Relaxed structures: I-42d CuAlTe2(110) on Pm-3m BaSnO3(110)

1 cell of CuAlTe2(110) on 2 of BaSnO3(110), with [1-11] along [1-11]; the film is strained by −2.5% and −3.1% in the plane and +2.3% along its normal. The learned potential PET-MAD placed the film on the substrate, for up to three pairs of terminations. DFT then relaxed up to 6 Å on each side of the interface, with the rest of the substrate held and the rest of the film rigid, and the same atoms of each slab alone.

The interface (9 Al, 14 Ba, 9 Cu, 42 O, 14 Sn and 18 Te atoms), relaxed in r2SCAN+rVV10:
106
Lattice="4.1233 5.8312 0 -4.1233 5.8312 0 0 0 53.76" pbc="T T F"
O -2.061 4.471 7.107
O 2.063 4.471 7.107
Ba 0.001 5.684 8.115
Ba 0.001 11.515 8.115
O 0.001 2.621 8.259
O 0.001 8.452 8.259
Sn -2.06 2.974 8.356
Sn 2.063 2.974 8.356
O -2.061 7.136 9.555
O 2.062 7.136 9.555
O -2.065 4.23 9.927
O 2.058 4.23 9.927
O -0.001 0.017 11.186
Ba -0.003 2.889 11.237
Sn -2.062 5.826 11.19
O -0.001 5.848 11.186
Sn 2.061 5.826 11.19
Ba -0.002 8.72 11.237
O -2.062 4.373 12.659
O 2.062 4.373 12.659
O -2.062 7.289 12.659
O 2.062 7.289 12.659
Ba 0 0 14.117
Sn -2.062 2.916 14.117
O 0 2.916 14.117
Sn 2.062 2.916 14.117
Ba 0 5.831 14.117
O 0 8.747 14.117
O -2.062 4.373 15.575
O 2.062 4.373 15.575
O -2.062 7.289 15.575
O 2.062 7.289 15.575
O 0 0 17.032
Ba 0 2.916 17.032
Sn -2.062 5.831 17.032
O 0 5.831 17.032
Sn 2.062 5.831 17.032
Ba 0 8.747 17.032
O -2.062 4.373 18.49
O 2.062 4.373 18.49
O -2.062 7.289 18.49
O 2.062 7.289 18.49
Ba 0 0 19.948
Sn -2.062 2.916 19.948
O 0 2.916 19.948
Sn 2.062 2.916 19.948
Ba 0 5.831 19.948
O 0 8.747 19.948
O -2.062 4.373 21.406
O 2.062 4.373 21.406
O -2.062 7.289 21.406
O 2.062 7.289 21.406
Ba -0.005 2.9 22.826
Ba 0.011 8.737 22.816
O -0.004 0.01 22.889
Sn -2.058 5.817 22.859
Sn 2.062 5.829 22.872
O 0.007 5.856 22.872
O -2.031 4.267 24.181
O 2.038 4.328 24.277
O -2.061 7.103 24.498
O 2.067 7.145 24.515
O -0.013 8.682 25.575
O 0.022 2.788 25.658
Sn -2.066 2.961 25.728
Sn -2.05 8.743 25.695
Ba -0.005 5.699 25.846
Ba 0.009 11.547 25.863
O -2.062 4.482 27.005
O 2.06 4.25 27.236
Cu -2.154 3.288 28.602
Te -0.019 1.839 28.823
Al 2.126 3.412 28.782
Te -0.04 7.561 28.785
Te -2.066 4.689 30.854
Al -0.005 0.445 31.007
Te 1.986 4.787 31.01
Cu -0.078 6.27 30.959
Al -2.093 3.36 33.111
Cu 2.044 3.362 33.118
Te -0.072 7.655 33.101
Te 0.021 1.847 33.216
Cu -0.034 0.438 35.319
Te -2.13 4.75 35.349
Te 2.074 4.732 35.278
Al -0.022 6.255 35.31
Te -0.067 1.833 37.458
Al 2.04 3.341 37.496
Cu -2.095 3.352 37.484
Te 0.012 7.648 37.527
Te -2.049 4.732 39.632
Al -0.022 0.424 39.664
Te 1.994 4.75 39.703
Cu -0.034 6.269 39.674
Al -2.124 3.336 41.824
Cu 2.048 3.359 41.847
Te -0.072 7.621 41.816
Te 0 1.839 41.903
Te -2.164 4.777 43.983
Te 2.199 4.777 43.965
Al 0.029 6.181 44.026
Cu 0.083 0.76 44.284
Al 1.81 2.678 45.445
Cu 2.05 8.626 45.497
Te -0.089 7.478 46.263
Te -0.153 1.711 46.648

The strained slab of I-42d CuAlTe2(110) alone (9 Al, 9 Cu and 18 Te atoms), relaxed in r2SCAN+rVV10:
36
Lattice="4.1233 5.8312 0 -4.1233 5.8312 0 0 0 32" pbc="T T F"
Te 0.124 7.531 6.833
Te 0.044 1.643 7.23
Cu 2.036 8.626 7.969
Al -1.839 8.483 8.054
Cu -0.116 6.548 9.186
Al -0.081 0.343 9.47
Te -2.01 4.763 9.494
Te 1.872 4.757 9.526
Cu 2.032 3.328 11.638
Te -0.04 7.644 11.571
Te 0.028 1.767 11.687
Al -2.043 3.322 11.666
Cu -0.022 0.413 13.83
Te 2.086 4.707 13.788
Al -0.011 6.23 13.82
Te -2.118 4.725 13.859
Te -0.056 1.808 15.968
Cu -2.084 3.328 15.995
Al 2.051 3.316 16.006
Te 0.023 7.623 16.037
Te -2.038 4.707 18.142
Al -0.011 0.399 18.175
Te 2.005 4.725 18.213
Cu -0.022 6.244 18.184
Al -2.113 3.311 20.335
Te -0.06 7.596 20.327
Te 0.011 1.814 20.413
Cu 2.059 3.334 20.357
Te -2.153 4.753 22.494
Te 2.21 4.752 22.476
Al 0.04 6.156 22.536
Cu 0.095 0.735 22.795
Al 1.822 2.653 23.955
Cu 2.061 8.601 24.008
Te -0.078 7.453 24.773
Te -0.142 1.686 25.158
